Relaxed point defects in Pb5Ti3Zr2O15 (Cmm2)

Each is one defect in a periodic cell, named by the atoms that it adds and removes. Nearby atoms may have rearranged, and its site needn't be the most stable one. Unless it was free, the lattice is the bulk crystal's, which may come from another functional.

O in place of one Zr atom (O61Pb20Ti12Zr7, charge -1, atomic moments summing to 2.6 μB), loosely relaxed in r2SCAN:
100
Lattice="-5.6129 0 -8.6532 5.6129 0 -8.6532 -2.8065 -14.0302 0" pbc="T T T"
Pb -2.793 -13.852 -17.257
O -1.368 -9.604 -15.791
O -1.39 -6.985 -15.822
O -1.445 -4.309 -15.825
Zr -0.007 -2.839 -15.481
O -3.334 -11.135 -14.435
O -2.823 -5.694 -13.671
O 0.014 -8.291 -13.609
O -2.489 -11.331 -13.549
O 0.008 -2.806 -13.484
Pb -2.818 -8.275 -13.123
Pb 0.013 -5.674 -13.08
Pb -2.814 -2.782 -13.068
Pb 0.033 -0.101 -13.076
Pb 0.113 -11.232 -13.038
O -4.207 -12.627 -11.612
O -4.22 -9.786 -11.604
O -4.196 -7.024 -11.556
O -1.428 -7.005 -11.581
O -1.372 -12.64 -11.519
O -1.374 -9.773 -11.544
O 1.339 -9.75 -11.487
O 1.4 -7.001 -11.523
O -4.165 -4.285 -11.499
O -1.464 -4.281 -11.5
O 1.468 -4.287 -11.486
O -1.422 -1.362 -11.53
O 1.432 -1.372 -11.512
Ti -5.58 -8.404 -11.158
Ti -0.037 -8.375 -11.166
Ti -5.571 -14.01 -11.139
Ti 2.814 -5.658 -11.08
Ti -2.818 -5.634 -11.128
Zr 0.003 -2.856 -11.128
Ti 2.793 -0.003 -11.107
Zr -2.804 -11.201 -10.99
O -5.536 -14.018 -9.384
O -5.558 -8.374 -9.4
O -0.099 -8.254 -9.414
O -2.811 -5.714 -9.368
O 2.755 -0.052 -9.355
O 2.943 -11.253 -9.253
O 2.814 -5.659 -9.325
O -0.023 -2.791 -9.16
O -2.866 -11.224 -9.074
O -5.623 -2.855 -9.143
Pb 0.012 -5.731 -8.782
Pb -2.82 -8.326 -8.747
Pb -5.657 -5.702 -8.749
Pb 2.823 -2.774 -8.725
Pb -2.817 -2.75 -8.723
Pb -0.008 -0.01 -8.696
Pb 0.333 -11.252 -8.551
Pb 2.757 -8.492 -8.616
Pb -6.096 -11.167 -8.352
O 1.218 -9.583 -7.289
O -1.425 -6.966 -7.25
O 1.321 -12.819 -7.227
O -4.197 -7.025 -7.215
O 1.363 -6.941 -7.191
O -4.168 -4.305 -7.181
O -1.474 -4.273 -7.168
O 1.493 -4.24 -7.161
O -1.461 -1.409 -7.193
O 1.39 -1.349 -7.189
O -6.904 -12.77 -7.135
O -4.21 -12.744 -7.052
O -1.347 -12.648 -7.117
O -4.341 -9.774 -7.098
O -1.445 -9.662 -7.094
O 4.09 -1.458 -7.128
O -4.142 -1.401 -7.136
Zr -2.822 -11.198 -6.858
Ti -0.062 -8.35 -6.764
Ti -2.813 -5.628 -6.809
Ti 2.795 -5.644 -6.794
Zr 0.003 -2.859 -6.823
Ti -5.605 -8.341 -6.733
Ti -2.762 -0.04 -6.694
Ti 2.784 -0.018 -6.743
O -0.02 -8.289 -4.978
O -2.805 -5.712 -5.035
O 2.779 -0.047 -4.961
O -2.791 -0.062 -4.92
O -2.809 -11.225 -4.83
O 0 -2.772 -4.832
Pb -0.093 -11.234 -4.421
Pb -2.793 -8.283 -4.443
Pb -0.015 -5.681 -4.418
Pb -2.79 -2.815 -4.386
Pb 0.028 -0.049 -4.428
O -1.323 -12.653 -2.9
O -1.316 -9.759 -2.898
O -1.393 -7.016 -2.865
O -4.254 -12.661 -2.836
O -1.455 -4.286 -2.836
O -1.455 -1.38 -2.826
O 1.471 -1.368 -2.826
Zr -2.791 -11.19 -2.589
Zr 0.003 -2.822 -2.46

O in place of one Zr atom (O61Pb20Ti12Zr7, charge -3, atomic moments summing to 0.9 μB), loosely relaxed in r2SCAN:
100
Lattice="-5.6129 0 -8.6532 5.6129 0 -8.6532 -2.8065 -14.0302 0" pbc="T T T"
O -1.308 -9.623 -15.802
O -1.382 -6.968 -15.809
O -1.461 -4.288 -15.848
Zr -0.001 -2.838 -15.495
O -3.327 -10.794 -14.163
O -2.831 -5.637 -13.688
O 0.036 -8.319 -13.588
O 0.019 -2.868 -13.501
O -2.52 -11.508 -13.332
Pb -2.91 -8.397 -13.186
Pb -2.737 -14.015 -13.147
Pb 0.023 -11.237 -13.065
Pb -0.007 -5.675 -13.096
Pb -2.81 -2.83 -13.076
O -4.208 -9.761 -11.563
O -4.202 -7.013 -11.57
O -1.401 -6.982 -11.567
O -4.256 -12.617 -11.545
O -1.364 -9.763 -11.5
O 1.349 -9.728 -11.508
O 1.413 -7.003 -11.542
O -4.169 -4.293 -11.509
O -1.474 -4.273 -11.512
O 1.459 -4.295 -11.491
O -1.431 -1.371 -11.547
O 1.462 -1.402 -11.534
O -1.396 -12.693 -11.443
Ti -5.591 -8.391 -11.161
Ti -0.049 -8.373 -11.169
Zr -0.002 -2.832 -11.16
Ti -2.772 -0.004 -11.151
Ti -2.808 -5.666 -11.146
Ti 2.81 -5.663 -11.093
Ti 2.802 -0.011 -11.114
Zr -2.791 -11.204 -10.997
O -5.549 -8.319 -9.406
O -0.091 -8.237 -9.412
O -2.81 -5.74 -9.383
O -2.732 -0.083 -9.392
O 2.78 -0.1 -9.36
O 2.787 -11.281 -9.269
O 2.812 -5.679 -9.339
O -5.617 -2.834 -9.156
O -0.026 -2.776 -9.184
O -2.828 -11.22 -9.058
Pb 0.02 -5.74 -8.785
Pb -2.81 -14.021 -8.684
Pb -2.834 -8.336 -8.727
Pb -5.642 -5.71 -8.745
Pb -2.813 -2.687 -8.744
Pb 2.82 -2.734 -8.724
Pb 2.801 -13.767 -8.593
Pb 0.372 -11.231 -8.574
Pb 2.818 -8.533 -8.602
Pb -5.996 -11.201 -8.509
O 1.234 -9.569 -7.321
O -6.918 -12.793 -7.164
O 1.276 -12.796 -7.191
O -4.193 -7.015 -7.218
O -1.414 -6.971 -7.231
O 1.381 -6.946 -7.192
O -4.183 -4.323 -7.199
O -1.483 -4.27 -7.184
O 1.471 -4.251 -7.197
O -1.438 -1.379 -7.181
O 1.42 -1.383 -7.19
O -4.24 -12.706 -7.071
O -1.404 -12.712 -7.081
O -4.264 -9.721 -7.068
O -1.407 -9.683 -7.055
O -4.109 -1.443 -7.117
O 4.109 -1.443 -7.095
Zr -2.81 -11.196 -6.856
Ti -0.043 -8.362 -6.777
Ti -2.82 -5.628 -6.817
Ti 2.8 -5.636 -6.811
Zr -0.008 -2.857 -6.835
Ti -5.603 -14.029 -6.705
Ti -5.607 -8.38 -6.724
Ti 2.783 -0.009 -6.723
O 0.077 -8.321 -4.98
O -2.82 -5.686 -5.041
O -2.856 -0.001 -4.918
O 2.766 -0.007 -4.932
O -2.829 -11.242 -4.833
O 0.011 -2.822 -4.847
Pb -0.012 -11.247 -4.417
Pb -2.851 -8.301 -4.431
Pb -0.001 -5.677 -4.427
Pb -2.81 -2.825 -4.399
Pb 0.044 -0.025 -4.422
O -4.284 -12.66 -2.862
O -1.37 -12.694 -2.87
O -1.314 -9.765 -2.871
O -1.39 -7.013 -2.887
O -1.444 -1.381 -2.867
O 1.468 -1.393 -2.859
O -1.461 -4.285 -2.847
Zr -2.809 -11.192 -2.594
Zr 0.002 -2.824 -2.473

O in place of one Ti atom (O61Pb20Ti11Zr8, charge +2), loosely relaxed in r2SCAN:
100
Lattice="-5.6129 0 -8.6532 5.6129 0 -8.6532 -2.8065 -14.0302 0" pbc="T T T"
O -1.533 -4.402 -16.002
O -1.142 -7.17 -15.887
O -1.304 -9.813 -15.753
Zr 0.061 -2.763 -15.527
Zr -2.792 -11.22 -15.441
O -2.306 -5.011 -14.01
O 0.037 -8.472 -13.546
O -0.16 -2.856 -13.54
O -2.748 -11.253 -13.446
Pb 0.054 -5.572 -13.157
Pb -2.792 -13.976 -13.055
Pb -2.81 -8.38 -13.117
Pb 0.008 -11.202 -13.029
Pb -2.819 -2.631 -13.034
O 1.382 -6.97 -11.767
O -1.444 -6.922 -11.765
O -4.173 -6.998 -11.643
O 1.404 -4.278 -11.613
O -4.259 -12.668 -11.475
O -1.358 -12.657 -11.473
O -4.248 -9.758 -11.527
O -4.184 -4.316 -11.509
O -1.517 -4.269 -11.493
O -1.506 -1.364 -11.527
O 1.427 -1.362 -11.513
O -1.372 -9.654 -11.389
O 1.33 -9.675 -11.351
Ti -0.013 -8.262 -11.259
Ti -5.593 -8.39 -11.184
Ti 2.729 -5.658 -11.2
Zr -0.041 -2.825 -11.193
Ti -5.636 -14.004 -11.069
Ti -0.013 -14.026 -11.086
Zr -2.79 -11.18 -11.115
Ti -2.816 -5.649 -11.077
O -0.021 -7.729 -9.5
O 2.375 -5.805 -9.452
O -5.464 -8.3 -9.414
O -2.852 -5.777 -9.324
O -2.802 -0.003 -9.307
O 2.765 -0.002 -9.31
O -0.123 -2.694 -9.227
O -2.802 -11.294 -9.137
O 2.781 -11.32 -9.101
O -5.691 -2.906 -9.102
Pb -2.847 -14.006 -8.789
Pb -2.741 -8.369 -8.755
Pb -5.482 -5.883 -8.752
Pb -2.695 -2.858 -8.821
Pb 2.675 -2.743 -8.814
Pb 0.012 -11.349 -8.692
Pb -5.598 -11.203 -8.712
Pb 2.891 -8.195 -8.581
Pb 0.33 -5.895 -8.29
O -1.41 -4.367 -7.354
O 1.258 -4.216 -7.411
O -6.944 -12.671 -7.167
O -4.252 -9.829 -7.187
O -1.393 -9.737 -7.182
O -1.277 -7.01 -7.158
O 4.041 -1.504 -7.189
O -1.586 -1.444 -7.178
O 1.374 -1.373 -7.188
O 1.404 -12.783 -7.127
O -4.22 -12.724 -7.136
O -1.306 -12.665 -7.132
O 1.264 -9.89 -7.065
O -4.057 -7.111 -7.116
O -4.155 -4.322 -7.104
O -4.237 -1.31 -7.108
O 1.382 -7.263 -7.025
Zr -2.798 -11.238 -6.781
Ti -2.797 -5.656 -6.786
Zr -0.083 -2.773 -6.797
Ti 2.805 -0.06 -6.766
Ti -5.622 -14.013 -6.741
Ti -5.543 -8.47 -6.683
Ti -0.013 -8.527 -6.611
O 3.233 -5.219 -6.631
O -5.609 -14.023 -4.969
O -2.714 -5.64 -5.016
O 2.776 -0.116 -4.985
O -2.845 -11.197 -4.786
O -0.081 -8.465 -4.845
O -0.086 -2.854 -4.818
Pb -2.788 -8.391 -4.438
Pb -0.088 -5.641 -4.394
Pb -2.778 -2.738 -4.405
Pb -2.839 -13.997 -4.334
Pb -0.013 -11.242 -4.341
O -4.261 -12.665 -2.795
O -1.39 -12.671 -2.81
O -1.332 -9.775 -2.756
O -1.431 -7 -2.825
O -1.508 -4.29 -2.788
O -1.47 -1.382 -2.809
O 1.423 -1.383 -2.798
Zr -2.835 -11.153 -2.424
Zr -0.02 -2.868 -2.429
Pb -2.78 -13.954 -0.105

O in place of one Ti atom (O61Pb20Ti11Zr8, charge +4), loosely relaxed in r2SCAN:
100
Lattice="-5.6129 0 -8.6532 5.6129 0 -8.6532 -2.8065 -14.0302 0" pbc="T T T"
O -1.63 -4.187 -16.01
O -1.43 -9.601 -15.948
O -1.149 -7 -15.69
Zr -2.831 -11.222 -15.491
Zr 0.054 -2.754 -15.466
O -2.34 -4.53 -13.862
O 0.05 -8.504 -13.558
O -2.787 -11.132 -13.496
O 0.111 -2.817 -13.475
Pb 0.021 -5.628 -13.199
Pb 0.016 -11.245 -13.05
Pb 0.052 -0.012 -13.082
Pb -2.816 -8.463 -13.038
Pb -3.041 -2.606 -12.892
O 1.412 -7.031 -11.695
O -1.412 -6.943 -11.75
O -1.566 -1.443 -11.655
O -4.227 -12.731 -11.498
O -1.322 -12.641 -11.484
O -4.245 -9.757 -11.466
O -4.13 -6.97 -11.544
O -1.429 -4.308 -11.519
O 1.414 -1.343 -11.471
O -1.393 -9.659 -11.407
O -4.059 -4.255 -11.44
O 1.313 -9.736 -11.347
O 1.531 -4.29 -11.325
Ti 0.009 -8.317 -11.233
Zr -0.014 -2.869 -11.19
Ti -5.622 -13.992 -11.082
Zr -2.791 -11.217 -11.127
Ti -5.6 -8.385 -11.134
Ti -2.692 -5.664 -11.065
Ti 2.827 -0.004 -11.126
O -0.083 -7.84 -9.455
O 2.919 -6.313 -9.463
O -5.543 -8.263 -9.377
O 0.083 -13.971 -9.342
O -2.387 -5.799 -9.291
O -0.383 -2.481 -9.271
O -2.72 -0.089 -9.316
O 2.781 -11.385 -9.118
O -2.802 -11.262 -9.146
O -5.693 -2.899 -9.073
Pb 2.753 -2.806 -8.97
Pb 2.745 -13.972 -8.757
Pb -0.041 -11.411 -8.785
Pb -2.856 -8.433 -8.757
Pb -2.77 -2.638 -8.822
Pb -0.086 -0.004 -8.838
Pb -5.644 -11.189 -8.741
Pb -5.701 -5.79 -8.71
Pb -0.215 -5.901 -8.459
O 1.039 -4.303 -8.09
Pb 2.814 -7.914 -8.013
O 1.509 -1.509 -7.371
O 1.44 -9.582 -7.329
O -4.303 -9.866 -7.165
O -1.319 -9.859 -7.18
O 4.202 -1.333 -7.18
O -1.364 -12.768 -7.144
O -4.249 -12.733 -7.132
O -6.932 -12.593 -7.104
O 1.304 -12.646 -7.07
O -4.119 -7.116 -7.09
O 1.151 -7.004 -7.059
O -4.253 -4.383 -7.056
O -1.467 -4.382 -7.084
O -4.171 -1.327 -7.131
O -1.435 -7.102 -7.029
Zr -0.024 -2.841 -6.984
O -1.489 -1.423 -7.042
Zr -2.801 -11.311 -6.798
Ti 2.775 -0.122 -6.82
Ti -5.613 -14.018 -6.694
Ti -0.101 -8.512 -6.67
Ti -5.483 -8.436 -6.676
Ti -2.885 -5.625 -6.656
O 2.965 -4.756 -6.51
O 0.436 -2.877 -4.984
O 2.622 -0.38 -5.036
O -5.649 -14.026 -4.924
O 0.002 -8.589 -4.915
O -2.839 -5.624 -4.887
O -2.806 -11.22 -4.802
Pb -2.769 -8.465 -4.455
Pb -0.027 -11.181 -4.362
Pb 0.048 -5.672 -4.414
Pb -2.862 -2.834 -4.373
Pb -0.026 -0.002 -4.391
O -1.345 -7.068 -3.045
O -4.232 -12.694 -2.85
O -1.364 -12.707 -2.813
O -1.323 -9.797 -2.76
O -1.389 -4.398 -2.805
O -1.45 -1.448 -2.843
O 1.409 -1.408 -2.732
Ti -2.806 -5.808 -2.576
Zr -2.826 -11.187 -2.431
Zr -0.039 -2.914 -2.366

O in place of one Ti atom (O61Pb20Ti11Zr8, charge -2, atomic moments summing to 1.7 μB), loosely relaxed in r2SCAN:
100
Lattice="-5.6129 0 -8.6532 5.6129 0 -8.6532 -2.8065 -14.0302 0" pbc="T T T"
O -1.244 -7.145 -15.864
O -1.355 -4.181 -15.95
O -1.284 -9.823 -15.746
Zr -2.81 -11.201 -15.494
Zr 0.015 -2.817 -15.459
O 0.037 -8.359 -13.592
O -2.586 -5.919 -13.579
O -2.803 -11.237 -13.493
O 0.005 -2.739 -13.468
Pb 0.022 -11.25 -13.065
Pb -2.797 -8.516 -13.078
Pb 0.091 -5.741 -13.09
Pb -2.818 -2.573 -13.104
Pb 0.031 -0.01 -13.087
O -4.238 -9.767 -11.555
O -4.177 -7.018 -11.577
O 1.407 -7.025 -11.553
O -4.134 -4.314 -11.552
O -4.269 -12.658 -11.512
O -1.348 -12.675 -11.502
O -1.364 -9.772 -11.538
O 1.345 -9.768 -11.506
O -1.411 -7.027 -11.528
O -1.465 -4.305 -11.529
O 1.464 -4.274 -11.519
O 1.444 -1.355 -11.501
O -1.467 -1.337 -11.539
Ti -5.582 -8.388 -11.158
Zr -0.034 -2.85 -11.173
Ti -5.616 -13.996 -11.077
Zr -2.801 -11.239 -11.132
Ti -0.014 -8.393 -11.14
Ti -2.796 -5.653 -11.053
Ti 2.813 -0.012 -11.067
O 2.827 -5.713 -9.466
O -5.539 -8.415 -9.409
O -0.048 -8.424 -9.389
O -5.6 -14.016 -9.326
O 0.005 -13.989 -9.315
O -2.818 -5.668 -9.302
O -2.818 -11.223 -9.17
O -5.501 -2.764 -9.197
O -0.156 -2.667 -9.219
O 2.804 -11.232 -9.142
Pb -0.002 -0.081 -8.765
Pb 0.009 -11.174 -8.721
Pb -5.61 -11.144 -8.711
Pb -2.806 -8.326 -8.726
Pb 2.81 -3.122 -8.699
Pb -2.817 -2.851 -8.735
Pb 2.809 -8.099 -8.59
Pb -5.769 -5.683 -8.615
Pb 0.14 -5.694 -8.65
O 1.28 -4.148 -7.415
O -6.997 -12.692 -7.178
O 1.354 -12.672 -7.189
O -4.281 -12.641 -7.161
O -1.334 -12.638 -7.182
O -4.233 -9.761 -7.203
O -1.383 -9.754 -7.2
O 1.25 -7.126 -7.22
O -4.139 -1.355 -7.199
O -1.47 -1.316 -7.201
O 1.408 -1.315 -7.182
O 4.194 -1.33 -7.164
O 1.292 -9.812 -7.096
O -4.161 -7.046 -7.134
O -1.441 -7.027 -7.148
O -4.152 -4.293 -7.104
O -1.507 -4.258 -7.123
Ti -5.624 -14.01 -6.79
Zr -2.802 -11.221 -6.837
Ti -2.806 -5.658 -6.761
Zr -0.036 -2.799 -6.82
Ti 2.801 -0.015 -6.83
Ti -5.577 -8.4 -6.726
Ti -0.023 -8.397 -6.744
O 2.659 -5.043 -5.719
O -0.034 -8.376 -4.955
O -2.803 -5.706 -4.968
O -2.819 -0.007 -5.007
O 2.786 -0.037 -5.04
O -2.803 -11.224 -4.839
O 0.024 -2.757 -4.828
Pb -2.788 -8.412 -4.451
Pb -2.828 -14.02 -4.399
Pb -0.009 -11.23 -4.43
Pb -0.052 -5.72 -4.439
Pb -2.806 -2.744 -4.402
O -1.33 -9.773 -2.853
O -1.379 -7.024 -2.917
O -1.436 -4.289 -2.895
O 1.466 -1.355 -2.862
O -4.253 -12.666 -2.845
O -1.366 -12.664 -2.849
O -1.438 -1.368 -2.846
Ti -2.797 -5.664 -2.575
Zr -2.807 -11.184 -2.455
Zr 0.035 -2.862 -2.509
Pb -0.031 -0.035 -0.08

O in place of one Ti atom (O61Pb20Ti11Zr8, charge -4), loosely relaxed in r2SCAN:
100
Lattice="-5.6129 0 -8.6532 5.6129 0 -8.6532 -2.8065 -14.0302 0" pbc="T T T"
O -1.251 -7.139 -15.867
O -1.322 -9.768 -15.813
O -1.395 -4.141 -15.781
Zr -2.809 -11.166 -15.478
Zr 0.044 -2.761 -15.435
Pb -2.811 -3.614 -13.881
O -0.013 -8.318 -13.6
O -2.772 -11.31 -13.497
O -0.028 -2.842 -13.452
Pb -2.697 -8.049 -13.254
O -2.527 -5.697 -13.181
Pb -2.874 -13.972 -13.041
Pb -0.007 -11.24 -13.034
Pb -0.08 -5.72 -13.022
O -4.207 -7.048 -11.564
O -1.366 -12.687 -11.506
O -4.251 -12.635 -11.518
O -4.301 -9.787 -11.493
O -1.28 -9.826 -11.486
O 1.36 -9.773 -11.507
O 1.509 -4.218 -11.471
O 1.475 -1.359 -11.514
O -1.356 -7.098 -11.376
O 1.423 -7.005 -11.422
O -4.152 -4.302 -11.38
O -1.395 -1.268 -11.4
Zr -2.8 -11.153 -11.177
Ti -5.565 -8.387 -11.181
Ti 2.803 -5.629 -11.209
O -1.336 -4.36 -11.209
Zr -0.054 -2.788 -11.182
Ti 0.011 -8.413 -11.083
Ti -2.805 -5.601 -11.127
Ti -2.8 -0.003 -11.093
Ti 2.808 -0.007 -11.083
O -5.581 -8.346 -9.401
O 2.961 -5.588 -9.439
O -5.613 -13.971 -9.326
O 0.001 -13.995 -9.322
O -0.067 -8.495 -9.321
O -2.771 -5.767 -9.288
O -2.803 -11.215 -9.188
O -5.58 -2.779 -9.174
O 0.013 -2.742 -9.168
O 2.774 -11.194 -9.139
Pb -2.743 -14.018 -8.768
Pb -2.762 -8.246 -8.795
Pb 3.071 -8.214 -8.788
Pb -0.145 -5.541 -8.794
Pb -2.831 -2.772 -8.757
Pb 2.743 -14.027 -8.734
Pb -5.581 -11.185 -8.743
Pb -0.001 -11.133 -8.731
Pb 2.789 -3.216 -8.749
Pb -5.767 -5.637 -8.59
O 1.298 -7.117 -7.641
O -1.491 -1.321 -7.252
O -6.975 -12.643 -7.205
O -4.243 -12.643 -7.203
O -1.325 -12.593 -7.195
O 1.365 -12.633 -7.192
O -4.279 -9.78 -7.186
O -1.403 -9.701 -7.157
O -1.376 -6.97 -7.181
O -1.474 -4.243 -7.199
O -4.139 -1.325 -7.229
O -4.134 -7.039 -7.109
O -4.132 -4.256 -7.122
O 1.406 -4.127 -7.13
O 4.214 -1.283 -7.099
O 1.375 -1.234 -7.099
O 1.293 -9.763 -7.036
Ti -5.613 -13.977 -6.812
Ti 0.006 -14.02 -6.764
Zr -2.796 -11.179 -6.832
Ti -2.813 -5.636 -6.773
Zr -0.032 -2.749 -6.827
Ti -5.558 -8.382 -6.732
Ti -0.008 -8.371 -6.738
O 1.313 -6.987 -6.195
O -5.601 -13.992 -5.045
O -0.004 -13.902 -4.998
O -2.737 -5.661 -4.993
O -0.268 -8.483 -4.908
O -2.779 -11.195 -4.842
O -0.025 -2.751 -4.833
Pb -0.008 -11.217 -4.427
Pb -2.718 -8.397 -4.424
Pb -0.054 -5.692 -4.408
Pb 0.087 -0.014 -4.385
Pb -2.776 -2.767 -4.35
O -1.393 -6.99 -2.886
O -1.444 -4.22 -2.887
O -1.447 -1.354 -2.854
O -4.253 -12.663 -2.847
O -1.334 -12.597 -2.848
O -1.398 -9.717 -2.772
O 1.383 -1.245 -2.765
Zr -2.807 -11.188 -2.467
Zr 0.075 -2.811 -2.517

O in place of one Ti atom (O61Pb20Ti11Zr8, charge -6), relaxed in r2SCAN:
100
Lattice="-5.6129 0 -8.6532 5.6129 0 -8.6532 -2.8065 -14.0302 0" pbc="T T T"
O -1.417 -7.051 -15.894
O -1.315 -9.739 -15.838
O -1.378 -4.375 -15.76
Zr 0.027 -2.855 -15.45
Zr -2.801 -11.159 -15.441
O 0.001 -8.294 -13.702
O -2.795 -5.743 -13.712
O 0.002 -2.848 -13.452
O -2.879 -11.279 -13.44
Pb -3.23 -13.945 -13.241
Pb -2.836 -8.282 -13.077
Pb 0.024 -5.7 -13.051
Pb -2.69 -2.878 -13.11
Pb 0.048 -11.244 -13.032
O -1.286 -12.581 -11.465
O -4.257 -9.735 -11.476
O -1.327 -9.724 -11.55
O 1.367 -9.703 -11.502
O -1.421 -7.064 -11.547
O -4.178 -7.035 -11.502
O 1.385 -7.003 -11.501
O -1.351 -4.442 -11.479
O -4.115 -4.295 -11.545
O 1.498 -4.31 -11.451
O -1.419 -1.378 -11.418
O -4.146 -12.656 -11.304
O 1.448 -1.339 -11.315
Ti 2.857 0.001 -11.334
Zr 0.057 -2.816 -11.183
Ti -5.638 -14.025 -11.097
Zr -2.76 -11.175 -11.115
Ti -5.609 -8.363 -11.101
Ti 0.006 -8.39 -11.093
Ti -2.786 -5.641 -11.118
Ti 2.824 -5.647 -11.031
O 0.255 -13.977 -9.521
O -0.013 -8.353 -9.336
O -5.595 -8.323 -9.339
O 2.793 -5.77 -9.264
O -2.783 -5.664 -9.345
O -0.284 -3.151 -9.25
O -2.769 -0.046 -9.273
O -5.471 -2.879 -9.212
O 2.833 -11.16 -9.14
O -2.804 -11.069 -9.132
Pb -2.947 -13.857 -8.881
Pb 2.89 -2.314 -8.873
Pb -5.617 -5.599 -8.754
Pb -0.043 -5.558 -8.79
Pb -5.675 -11.272 -8.721
Pb 2.748 -8.362 -8.736
Pb -2.775 -8.348 -8.731
Pb -2.763 -2.735 -8.741
Pb 0.003 -11.738 -8.606
Pb 5.501 -0.003 -8.6
O 1.113 -1.407 -8.071
O -4.278 -9.681 -7.206
O 1.421 -7.064 -7.174
O -4.211 -6.983 -7.204
O -1.408 -7.001 -7.173
O 1.422 -4.357 -7.175
O -4.121 -4.302 -7.19
O 4.283 -1.47 -7.238
O -6.945 -12.64 -7.114
O -4.317 -12.587 -7.101
O -1.511 -12.623 -7.13
O 1.501 -12.626 -7.149
O -1.39 -9.667 -7.106
O 1.361 -9.726 -7.077
O -1.464 -4.299 -7.145
O -4.13 -1.364 -7.063
O -1.449 -1.342 -7.078
Zr 0.116 -2.759 -6.896
Zr -2.823 -11.117 -6.803
Ti 0.005 -8.384 -6.767
Ti -5.611 -8.335 -6.819
Ti -2.766 -5.625 -6.786
Ti 2.8 -5.64 -6.847
Ti -5.609 -14.021 -6.678
O 1.499 -1.845 -5.748
Pb -2.056 -13.971 -5.06
O -0.012 -8.341 -4.994
O -2.75 -5.618 -4.996
O -5.641 -13.995 -4.905
O -2.766 -11.054 -4.808
O -0.386 -3.195 -4.793
O 0.109 -13.733 -4.529
Pb -0.063 -5.569 -4.473
Pb -2.649 -2.885 -4.495
Pb 0.05 -11.263 -4.375
Pb -2.76 -8.378 -4.379
O -4.254 -12.566 -2.911
O -1.486 -1.454 -2.881
O -1.371 -9.685 -2.806
O -1.423 -7.027 -2.832
O 1.482 -1.368 -2.823
O -1.414 -4.368 -2.67
O -1.247 -12.522 -2.616
Zr -2.799 -11.225 -2.479
Zr 0.027 -2.786 -2.545

O in place of one Ti atom (O61Pb20Ti11Zr8, charge +1, atomic moments summing to 0.9 μB), loosely relaxed in r2SCAN:
100
Lattice="-5.6129 0 -8.6532 5.6129 0 -8.6532 -2.8065 -14.0302 0" pbc="T T T"
O -1.105 -7.185 -15.917
O -1.573 -4.391 -15.864
O -1.298 -9.822 -15.751
Zr 0.046 -2.779 -15.509
Zr -2.788 -11.219 -15.444
O -2.459 -5.185 -13.928
O -2.746 -11.258 -13.453
O 0.042 -8.451 -13.549
O -0.119 -2.833 -13.52
Pb 0.055 -5.584 -13.203
Pb -2.795 -13.982 -13.052
Pb -2.804 -8.35 -13.123
Pb -2.823 -2.645 -13.087
Pb 0.009 -11.195 -13.024
O 1.407 -6.98 -11.746
O -1.436 -6.927 -11.743
O -4.161 -6.998 -11.643
O 1.421 -4.27 -11.576
O -4.258 -12.657 -11.475
O -1.348 -12.647 -11.471
O -4.237 -9.752 -11.547
O -4.191 -4.318 -11.486
O -1.514 -4.261 -11.459
O -1.498 -1.346 -11.54
O 1.425 -1.349 -11.506
O -1.362 -9.654 -11.405
O 1.33 -9.684 -11.368
Ti -0.004 -8.253 -11.267
Ti -5.58 -8.387 -11.186
Ti 2.732 -5.657 -11.197
Zr -0.044 -2.825 -11.199
Ti -5.634 -14.014 -11.073
Ti -0.013 -14.028 -11.084
Zr -2.787 -11.175 -11.124
Ti -2.804 -5.639 -11.071
O -0.005 -7.744 -9.499
O -5.438 -8.324 -9.427
O 2.41 -5.813 -9.441
O -0.032 -14.023 -9.31
O -2.844 -5.776 -9.319
O -2.79 -0.014 -9.311
O -0.175 -2.651 -9.232
O -2.805 -11.274 -9.146
O 2.784 -11.31 -9.109
O -5.735 -2.91 -9.096
Pb -2.844 -14.021 -8.799
Pb -2.759 -8.358 -8.766
Pb -2.686 -2.85 -8.832
Pb 2.713 -2.792 -8.786
Pb 0.013 -11.352 -8.703
Pb -5.59 -11.205 -8.726
Pb -5.519 -5.846 -8.738
Pb 2.92 -8.202 -8.589
Pb 0.347 -5.911 -8.313
O 1.211 -4.213 -7.457
O -1.462 -4.324 -7.331
O -6.952 -12.678 -7.183
O -1.302 -12.649 -7.15
O -4.25 -9.836 -7.201
O -1.402 -9.721 -7.184
O -1.252 -6.982 -7.17
O 4.041 -1.495 -7.163
O -1.588 -1.427 -7.179
O 1.368 -1.367 -7.173
O 1.407 -12.777 -7.148
O -4.227 -12.719 -7.141
O 1.26 -9.9 -7.068
O -4.032 -7.126 -7.114
O -4.2 -4.354 -7.098
O -4.245 -1.322 -7.104
O 1.396 -7.284 -7.049
Zr -2.798 -11.238 -6.791
Ti -2.795 -5.648 -6.792
Zr -0.097 -2.769 -6.802
Ti 2.799 -0.046 -6.764
Ti -5.629 -14.013 -6.741
Ti -5.529 -8.47 -6.69
Ti -0.007 -8.529 -6.624
O 3.164 -5.295 -6.578
O -5.612 -14.015 -4.971
O -2.704 -5.641 -5.019
O 2.775 -0.044 -4.99
O -0.077 -8.448 -4.86
O -2.839 -11.198 -4.796
O -0.09 -2.851 -4.82
Pb -0.006 -11.261 -4.357
Pb -2.769 -8.381 -4.436
Pb -0.067 -5.636 -4.392
Pb -2.779 -2.754 -4.393
Pb -2.832 -13.998 -4.33
O -4.253 -12.667 -2.799
O -1.379 -12.657 -2.813
O -1.334 -9.762 -2.766
O -1.41 -6.991 -2.829
O -1.5 -4.286 -2.795
O -1.474 -1.386 -2.813
O 1.406 -1.364 -2.787
Zr -2.827 -11.152 -2.432
Zr -0.012 -2.863 -2.424
Pb -2.785 -13.969 -0.1
